Relaxed structures: amorphous Ge42Sb24Se34

A learned potential made each cell by melting and quenching, and DFT then relaxed it at 0 K.

A cell of the glass, with its volume free (Ge42Sb24Se34), relaxed in r2SCAN+rVV10:
100
Lattice="14.0241 0 0 0 14.0241 0 0 0 14.0241" pbc="T T T"
Ge 4.676 9.548 0.282
Se 12.172 2.307 0.375
Se 2.513 12.476 0.449
Ge 6.361 11.332 0.544
Se 5.924 7.452 0.565
Ge 2.135 0.837 1.002
Ge 2.072 5.832 1.289
Se 10.662 13.007 1.351
Ge 8.992 0.689 1.476
Sb 12.004 9.729 1.637
Sb 10.242 5.358 1.797
Sb 6.565 3.637 1.935
Ge 10.403 2.671 1.968
Se 0.277 4.15 2.163
Se 3.43 9.34 2.32
Ge 4.101 4.709 2.441
Se 4.157 0.901 2.456
Sb 13.76 7.697 2.646
Ge 2.504 11.574 2.583
Se 0.422 0.467 2.805
Ge 6.538 7.579 2.995
Ge 6.376 11.932 2.96
Ge 7.963 5.557 3.208
Ge 7.702 13.964 3.424
Ge 1.108 2.51 3.78
Ge 3.525 2.774 3.801
Sb 12.459 5.42 3.798
Sb 10.07 9.557 3.756
Sb 0.128 11.24 3.809
Ge 7.395 9.781 3.897
Se 6.874 2.126 4.088
Se 11.206 1.937 4.151
Sb 4.211 6.749 4.171
Ge 4.216 12.319 4.174
Sb 0.974 8.803 4.998
Sb 11.162 12.001 5.17
Ge 8.759 5.418 5.54
Sb 10.684 7.314 5.545
Ge 9.95 3.23 5.742
Se 4.079 10.361 5.674
Se 0.038 2.936 5.794
Sb 8.54 13.181 5.875
Ge 4.159 3.211 6.183
Se 5.187 5.393 6.166
Sb 1.101 12.504 6.224
Sb 3.669 13.991 6.217
Sb 7.098 9.257 6.537
Ge 8.274 1.674 6.784
Se 13.048 13.887 6.887
Se 1.823 6.065 7.112
Ge 13.561 9.234 7.259
Ge 9.582 8.851 7.438
Ge 11.416 10.493 7.367
Ge 5.862 1.802 7.458
Ge 4.724 11.891 7.468
Se 11.476 3.662 7.56
Sb 1.873 3.483 7.656
Ge 7.243 11.679 7.871
Sb 7.696 5.325 8.136
Sb 13.492 6.624 8.105
Ge 0.868 11.013 8.456
Se 4.134 8.589 8.813
Se 8.964 1.391 9.059
Ge 9.645 3.683 9.103
Ge 3.258 10.762 9.113
Sb 10.889 12.314 9.204
Ge 9.033 7.326 9.357
Ge 5.704 0.31 9.511
Ge 6.138 3.313 9.523
Sb 13.607 13.22 9.536
Se 3.26 0.47 9.593
Se 3.893 4.141 9.909
Sb 0.726 7.626 10.447
Se 10.952 6.576 10.572
Se 13.625 3.718 10.672
Ge 3.446 7.328 10.777
Se 7.36 8.296 10.913
Se 10.475 10.47 10.966
Ge 3.052 2.259 11.229
Ge 8.039 10.841 11.294
Se 3.302 11.474 11.38
Sb 10.446 4.166 11.63
Se 9.938 0.33 11.876
Ge 6.72 2.483 11.853
Sb 13.546 9.791 11.901
Ge 0.204 5.576 11.999
Ge 3.191 9.303 12.349
Ge 0.875 2.367 12.642
Se 7.978 4.543 12.573
Se 13.614 13.338 12.608
Se 4.658 2.291 13.037
Se 6.106 13.078 13.001
Se 2.177 4.7 13.091
Ge 7.932 0.689 13.187
Sb 11.412 8.23 13.165
Ge 8.243 7.737 13.257
Ge 11.661 0.134 13.535
Se 1.209 9.116 13.738
Se 12.667 6.034 13.762
Se 8.445 10.287 13.841

A cell of the glass, with its volume free (Ge42Sb24Se34), relaxed in r2SCAN+rVV10:
100
Lattice="14.0865 0 0 0 14.0865 0 0 0 14.0865" pbc="T T T"
Sb 5.53 0.485 0.006
Ge 8.964 4.855 0.183
Ge 3.144 9.535 0.229
Sb 12.659 3.98 0.915
Sb 9.231 9.302 0.906
Ge 6.949 10.715 1.015
Ge 13.731 13.538 1.015
Se 2.059 13.654 0.973
Sb 9.478 13.83 1.119
Se 2.184 6.259 1.219
Ge 5.251 3.874 1.304
Ge 13.856 6.394 1.267
Ge 12.835 11.192 1.297
Sb 7.709 2.847 1.508
Se 10.64 5.747 1.546
Sb 5.444 6.458 2.116
Sb 10.394 11.452 2.462
Sb 2.997 10.821 2.645
Ge 4.422 13.952 2.774
Se 13.218 0.859 2.97
Ge 4.278 2.393 3.064
Ge 5.834 11.061 3.218
Se 0.141 11.026 3.281
Se 2.004 3.066 3.41
Se 7.479 6.316 3.709
Se 13.869 6.66 3.702
Se 3.02 8.492 3.925
Ge 7.483 3.969 4.016
Se 6.579 13.3 4.073
Ge 1.145 1.016 4.267
Ge 12.595 4.65 4.514
Se 6.802 9.351 4.614
Se 2.8 13.483 4.663
Ge 14.081 9.034 4.827
Se 10.322 1.901 5.043
Se 5.483 3.153 5.038
Se 10.528 6.027 5.162
Se 11.672 9.261 5.445
Se 12.058 13.084 5.448
Ge 4.676 8.778 5.599
Ge 9.305 3.92 5.757
Se 4.805 6.463 6.306
Sb 2.067 5.447 6.367
Ge 5.407 13.439 6.453
Se 0.563 1.416 6.596
Ge 12.285 11.144 6.78
Ge 10.958 0.52 6.914
Se 13.492 4.411 6.884
Se 0.646 11.188 7.083
Se 9.063 13.147 7.45
Ge 10.6 6.535 7.573
Sb 0.951 7.86 7.602
Sb 3.942 10.408 7.604
Se 6.32 11.393 7.648
Sb 7.259 0.953 7.785
Ge 0.874 13.457 7.839
Se 9.479 4.351 8.102
Ge 6.449 7.056 8.165
Sb 9.057 8.717 8.164
Ge 12.994 6.29 8.334
Ge 10.988 10.518 8.774
Ge 4.868 3.462 8.853
Se 2.652 4.731 8.883
Se 2.974 13.603 9.002
Sb 12.198 1.692 9.054
Ge 4.684 8.468 9.341
Se 13.241 13.455 9.498
Ge 2.563 7.13 9.638
Se 6.544 5.07 9.81
Se 12.791 9.389 9.862
Ge 9.863 12.436 9.969
Sb 6.067 13.693 10.059
Sb 9.882 0.974 10.678
Ge 13.15 5.934 10.855
Sb 2.122 1.073 11.038
Sb 9.175 7.83 10.951
Ge 4.33 2.58 11.127
Sb 5.522 10.233 11.244
Se 1.331 10.655 11.289
Ge 7.771 11.973 11.383
Ge 11.799 7.883 11.495
Ge 1.265 6.72 11.669
Sb 6.76 1.731 11.825
Sb 5.325 6.249 11.831
Sb 12.365 3.718 12.141
Se 9.646 4.165 12.115
Se 11.271 11.497 12.192
Ge 9.203 10.127 12.41
Ge 3.319 11.229 12.472
Ge 1.116 8.865 12.933
Ge 3.261 13.632 12.948
Ge 10.814 13.805 12.906
Ge 4.359 4.119 13.033
Se 13.028 0.556 13.097
Ge 2.15 5.052 13.257
Se 0.903 3.068 13.445
Ge 5.573 9.187 13.711
Ge 7.437 12.755 13.803
Sb 7.15 6.963 13.912
Sb 12.741 8.661 14.085

A cell of the glass, with its volume free (Ge42Sb24Se34), relaxed in r2SCAN+rVV10:
100
Lattice="14.0079 0 0 0 14.0079 0 0 0 14.0079" pbc="T T T"
Se 11.031 8.818 0.289
Se 1.002 5.65 0.361
Ge 9.963 6.574 0.419
Ge 2.542 13.934 0.376
Se 4.844 0.638 0.454
Se 12.87 12.357 0.533
Se 7.366 8.941 0.678
Sb 3.526 6.05 0.879
Se 3.788 10.241 1.066
Ge 9.317 10.33 1.13
Ge 6.205 12.658 1.144
Sb 1.066 1.928 1.308
Se 8.268 0.065 1.575
Ge 12.554 0.61 1.551
Ge 2.466 12.053 1.989
Sb 13.662 8.641 2.052
Ge 0.14 11.291 2.276
Sb 6.914 5.413 2.479
Se 3.192 4.104 3.002
Sb 12.538 4.533 3.049
Sb 9.19 3.674 3.204
Sb 2.12 8.054 3.526
Ge 9.776 10.778 3.549
Sb 4.913 1.045 3.592
Sb 5.622 10.531 3.747
Ge 7.512 0.202 3.893
Se 7.977 7.27 3.993
Ge 3.88 12.59 4.029
Sb 11.138 13.095 4.045
Sb 1.216 5.377 4.147
Sb 11.55 8.727 4.141
Ge 12.432 2.009 4.406
Ge 5.165 4.743 4.403
Ge 13.472 12.008 4.531
Se 0.958 1.605 4.602
Ge 9.321 5.564 5.019
Ge 9.119 1.718 5.052
Sb 7.792 11.757 5.122
Sb 11.919 6.119 5.413
Ge 5.058 2.662 5.832
Ge 13.127 9.969 5.84
Ge 1.166 8.66 5.912
Ge 0.529 13.692 5.927
Ge 4.913 9.275 6.015
Sb 4.413 6.603 6.196
Ge 2.671 12.54 6.208
Ge 7.394 2.596 6.637
Se 12.025 2.56 6.84
Sb 10.291 13.256 6.811
Sb 0.71 4.317 6.948
Ge 2.791 10.204 6.88
Se 9.71 8.739 7.118
Se 8.342 4.872 7.195
Ge 3.242 3.411 7.444
Ge 12.732 0.357 7.542
Ge 1.019 6.881 7.692
Se 6.306 10.175 7.737
Ge 6.552 6.47 7.879
Se 4.102 13.501 7.914
Ge 10.31 10.91 8.202
Ge 12.66 10.22 8.255
Se 7.138 1.267 8.622
Sb 10.867 6.751 8.564
Ge 2.748 1.296 8.703
Ge 7.728 8.544 8.869
Se 2.917 7.039 9.245
Se 0.144 11.861 9.203
Ge 0.302 1.27 9.292
Ge 3.816 4.818 9.411
Sb 2.012 10.03 9.418
Sb 13.289 7.904 9.476
Se 0.249 3.63 9.633
Ge 8.548 11.871 9.773
Se 10.436 3.397 9.922
Se 6.099 5.168 9.874
Ge 8.941 1.534 10.176
Se 10.304 13.596 10.316
Se 3.736 1.389 10.979
Se 5.827 9.144 10.958
Sb 4.073 11.303 10.997
Ge 10.757 7.712 11.382
Se 0.059 0.499 11.603
Se 9.468 10.356 11.597
Sb 2.752 3.759 11.75
Ge 2.287 13.491 11.929
Ge 9.909 4.434 12.021
Se 7.557 1.767 12.114
Se 8.583 6.505 12.128
Ge 1.084 7.032 12.195
Se 3.588 7.524 12.51
Ge 7.276 9.998 12.56
Se 11.847 5.67 12.794
Se 6.996 12.364 12.787
Sb 0.003 2.935 12.916
Se 0.509 9.424 12.931
Ge 2.85 9.797 12.925
Se 11.402 1.513 13.435
Se 4.675 4.161 13.5
Ge 9.504 12.332 13.499
Sb 9.115 2.713 13.938

A cell of the glass, with its volume free (Ge42Sb24Se34), relaxed in r2SCAN+rVV10:
100
Lattice="13.9856 0 0 0 13.9856 0 0 0 13.9856" pbc="T T T"
Ge 13.814 13.649 0.05
Ge 0.747 4.986 0.057
Sb 9.695 6.751 0.084
Ge 3.419 10.068 0.118
Se 11.391 4.728 0.244
Ge 8.011 2.712 0.613
Se 12.362 11.694 0.69
Se 8.669 13.419 0.759
Se 7.536 5.181 0.972
Ge 3.059 1.536 1.065
Se 0.088 2.885 1.102
Ge 7.299 11.254 1.134
Se 5.303 0.507 1.327
Se 1.839 13.303 1.734
Se 9.436 10.046 1.923
Ge 1 6.107 2.27
Se 9.766 2.601 2.42
Se 13.154 7.641 2.417
Sb 10.586 12.446 2.367
Se 3.083 7.329 2.458
Ge 6.059 2.317 2.736
Sb 2.661 9.954 2.677
Sb 3.892 3.87 3.047
Se 6.495 8.493 3.137
Ge 0.393 3.894 3.323
Ge 8.027 4.089 3.267
Se 6.588 12.249 3.586
Ge 1.102 0.252 3.85
Sb 12.408 0.798 3.873
Ge 5.108 10.302 3.861
Ge 8.572 9.326 4.089
Sb 11.931 3.603 4.449
Ge 2.131 2.445 4.461
Se 12.387 10.632 4.476
Ge 13.334 8.428 4.644
Sb 9.533 6.958 4.767
Ge 6.324 1.593 5.071
Sb 4.906 5.639 5.177
Se 1.632 12.312 5.188
Ge 8.107 11.425 5.406
Se 8.515 0.813 5.66
Se 1.137 5.954 5.705
Sb 1.813 8.441 5.669
Se 4.628 0.136 5.889
Se 4.61 10.119 6.181
Ge 6.236 3.683 6.35
Ge 11.602 7.721 6.263
Ge 12.138 13.914 6.355
Ge 10.246 12.21 6.518
Sb 7.396 7.035 6.731
Ge 11.655 10.196 6.78
Ge 1.981 2.808 6.919
Sb 13.276 3.568 6.983
Ge 0.337 12.956 7.061
Ge 3.026 5.155 7.213
Ge 6.499 11.127 7.298
Sb 8.582 4.48 7.46
Ge 5.677 13.429 7.938
Sb 11.844 5.846 8.181
Ge 1.073 9.036 8.189
Ge 13.554 10.931 8.236
Ge 1.652 0.696 8.268
Sb 7.971 0.884 8.281
Sb 11.645 1.651 8.365
Se 5.133 3.143 8.437
Se 9.498 12.757 8.728
Sb 6.784 9.046 8.938
Ge 3.674 13.781 9.449
Sb 0.095 7.021 9.596
Sb 10.089 8.074 9.643
Sb 3.335 9.439 9.589
Ge 7.131 3.972 9.746
Se 3.684 5.789 10.048
Sb 13.85 0.992 10.222
Se 0.352 3.556 10.595
Se 10.04 4.162 10.739
Sb 8.761 10.424 10.657
Sb 12.612 11.39 10.689
Ge 12.385 8.712 10.85
Ge 2.895 11.811 10.867
Ge 4.055 1.661 11.086
Ge 2.738 3.799 11.066
Se 6.78 6.05 11.093
Se 7.474 0.067 11.328
Ge 9.131 6.307 11.444
Sb 2.467 7.482 11.639
Ge 5.705 9.446 11.775
Sb 6.535 2.39 11.96
Ge 0.803 11.925 12.259
Ge 12.881 5.711 12.398
Ge 9.687 13.241 12.387
Se 11.284 1.153 12.627
Se 2.591 0.768 12.734
Se 4.618 11.696 12.698
Ge 9.963 3.113 12.945
Se 7.89 9.366 12.911
Se 12.238 8.059 13.171
Se 3.004 4.552 13.342
Se 1.166 9.773 13.357
Se 4.543 8.009 13.464

A cell of the glass, with its volume free (Ge42Sb24Se34), relaxed in r2SCAN+rVV10:
100
Lattice="13.9788 0 0 0 13.9788 0 0 0 13.9788" pbc="T T T"
Se 7.99 6.426 0.028
Se 0.114 2.772 0.055
Ge 6.737 8.498 0.137
Se 4.868 11.966 0.133
Se 10.179 12.465 0.25
Ge 6.933 0.899 0.572
Se 13.192 10.477 0.809
Sb 1.656 6.41 1.2
Ge 12.151 3.309 1.425
Ge 6.786 4.896 1.403
Se 10.043 8.864 1.53
Ge 8.85 1.936 1.699
Sb 2.012 0.184 1.941
Ge 2.844 2.698 2.024
Sb 11.142 5.728 2.004
Ge 5.679 13.264 2.057
Sb 3.193 10.044 2.249
Ge 10.987 11.095 2.23
Ge 13.466 13.523 2.163
Sb 4.587 6.003 2.357
Sb 5.774 8.614 2.664
Se 7.271 11.619 2.912
Ge 12.107 1.379 2.963
Se 8.174 3.826 3.028
Se 1.295 4.218 2.971
Se 9.901 0.477 3.293
Se 4.832 2.416 3.272
Ge 1.936 8.059 3.541
Se 13.613 8.595 3.512
Se 13.814 11.958 3.945
Sb 3.951 13.898 4.093
Sb 12.73 6.363 4.44
Se 3.788 11.212 4.803
Sb 7.777 7.565 4.898
Sb 4.083 5.001 5.023
Ge 6.174 11.449 5.081
Se 12.73 1.798 5.213
Ge 10.243 2.501 5.543
Ge 2.826 7.274 5.737
Se 10.789 7.73 5.667
Sb 6.755 13.889 6.084
Ge 6.232 5.881 6.316
Sb 13.414 13.193 6.274
Ge 6.674 9.43 6.423
Se 10.231 12.535 6.637
Se 7.548 3.86 6.75
Sb 1.174 3.602 7.037
Se 11.313 4.414 7.047
Se 1.84 13.774 6.983
Sb 0.72 6.482 7.239
Se 13.811 10.044 7.179
Sb 4.183 9 7.387
Ge 10.107 0.848 7.578
Sb 4.544 1.145 7.596
Ge 11.754 8.861 7.633
Ge 9.2 4.814 8.216
Ge 10.213 10.755 8.302
Ge 12.906 3.269 8.508
Se 8.843 7.121 8.532
Ge 7.774 10.3 8.465
Ge 7.023 12.607 8.46
Sb 4.922 6.513 8.585
Se 12.225 0.943 8.758
Ge 1.292 9.851 9.21
Sb 4.427 12.782 9.319
Ge 8.341 0.502 9.354
Sb 2.754 3.362 9.419
Se 6.39 2.044 9.505
Ge 1.932 7.207 9.601
Sb 1.446 12.889 9.717
Ge 11.684 7.751 9.949
Se 9.389 3.727 10.263
Ge 7.092 6.629 10.292
Ge 6.918 9.151 10.502
Se 10.99 11.485 10.465
Ge 1.358 1.456 10.741
Ge 1.279 5.083 10.787
Se 13.88 8.54 10.847
Ge 13.041 3.975 10.861
Se 4.613 9.848 10.905
Ge 5.441 0.436 11.175
Se 9.181 0.659 11.523
Sb 11.033 5.525 11.47
Ge 10.492 9.333 11.549
Ge 13.062 1.726 11.983
Ge 3.338 1.226 12.193
Se 4.671 6.048 12.268
Se 1.504 11.835 12.323
Ge 7.326 13.37 12.53
Sb 8.167 10.279 12.617
Ge 4.564 8.371 12.837
Ge 2.555 5.155 12.902
Sb 12.652 12.798 13.584
Ge 2.917 13.241 13.556
Ge 3.602 3.102 13.709
Se 6.102 3.157 13.712
Se 2.421 8.754 13.798
Ge 11.679 8.886 13.754
Se 10.348 2.602 13.945
Sb 12.911 6.499 13.879

A cell of the glass, with its volume free (Ge42Sb24Se34), relaxed in r2SCAN+rVV10:
100
Lattice="13.9493 0 0 0 13.9493 0 0 0 13.9493" pbc="T T T"
Ge 2.742 2.82 0.171
Se 5.694 6.211 0.282
Ge 13.182 6.511 0.408
Ge 6.982 12.1 0.351
Ge 4.929 8.487 0.531
Ge 10.836 11.753 0.514
Ge 7.069 9.694 0.691
Ge 8.78 1.254 0.829
Ge 4.702 13.124 0.757
Se 12.669 13.312 0.776
Sb 1.91 12.662 0.946
Se 2.299 5.039 1.067
Sb 0.058 9.04 1.08
Sb 9.206 5.035 1.413
Ge 6.624 2.213 1.598
Se 13.483 2.334 1.658
Ge 8.891 12.888 1.695
Ge 0.066 4.659 1.896
Se 10.264 2.733 1.972
Ge 11.735 10.049 2.031
Se 9.993 8.4 2.062
Sb 1.929 1.377 2.25
Se 5.14 0.637 2.666
Ge 3.929 8.612 2.818
Ge 4.639 4.723 3.006
Se 6.996 3.925 3.231
Ge 7.723 9.235 3.158
Ge 1.531 9.125 3.373
Se 5.069 10.681 3.568
Sb 10.613 6.231 3.701
Sb 2.001 11.795 3.787
Se 5.268 6.945 3.917
Sb 8.654 11.678 4.105
Se 0.093 5.248 4.249
Sb 11.647 10.967 4.623
Se 13.64 12.731 4.568
Se 10.383 0.112 5.141
Se 8.526 6.963 5.095
Se 12.188 8.484 5.116
Sb 1.136 3.026 5.296
Se 3.675 3.809 5.388
Se 6.525 1.362 5.544
Sb 11.924 2.129 5.608
Se 9.978 3.867 5.603
Sb 0.859 7.87 5.683
Ge 7.025 12.998 5.979
Ge 5.224 11.224 6.055
Sb 3.785 8.071 6.483
Se 6.931 9.583 6.613
Sb 2.284 0.204 6.942
Se 6.267 4.885 6.988
Ge 3.856 5.514 7.125
Sb 11.519 5.41 7.248
Ge 9.532 7.217 7.248
Se 1.226 10.172 7.175
Ge 11.461 11.1 7.347
Ge 10.504 13.335 7.463
Ge 6.14 2.445 7.668
Se 0.577 3.621 7.792
Ge 3.638 12.078 8.047
Ge 10.097 9.349 8.441
Sb 11.963 1.4 8.46
Se 13.07 7.519 8.531
Sb 8.041 13.051 8.461
Ge 3.951 1.528 8.611
Ge 7.542 6.311 8.574
Ge 13.508 11.367 8.627
Ge 7.876 10.409 8.677
Ge 0.25 13.804 8.729
Ge 2.587 8.781 8.807
Se 8.158 2.26 8.96
Ge 2.267 4.935 8.96
Se 5.038 13.522 9.469
Se 10.963 4.731 9.711
Ge 8.609 4.471 9.788
Ge 1.106 7.033 9.834
Ge 2.615 10.939 10.011
Sb 5.56 7.223 10.132
Ge 3.199 3.112 10.35
Sb 11.497 8.234 10.513
Ge 6.639 9.613 10.661
Sb 13.499 10.281 11.114
Se 5.25 3.781 11.356
Sb 0.908 13.779 11.416
Sb 10.894 11.643 11.704
Se 13.699 3.952 11.787
Sb 4.624 10.995 11.78
Se 10.842 1.689 11.859
Ge 1.527 2.377 11.984
Se 7.982 12.642 12.103
Se 8.296 4.544 12.166
Ge 8.428 1.227 12.27
Ge 7.056 6.621 12.292
Ge 12.296 13.837 12.337
Sb 1.184 6.022 12.407
Sb 8.477 8.898 12.514
Se 4.679 0.535 12.698
Se 3.416 8.843 12.667
Se 11.06 5.973 13.541
Ge 5.089 2.73 13.553
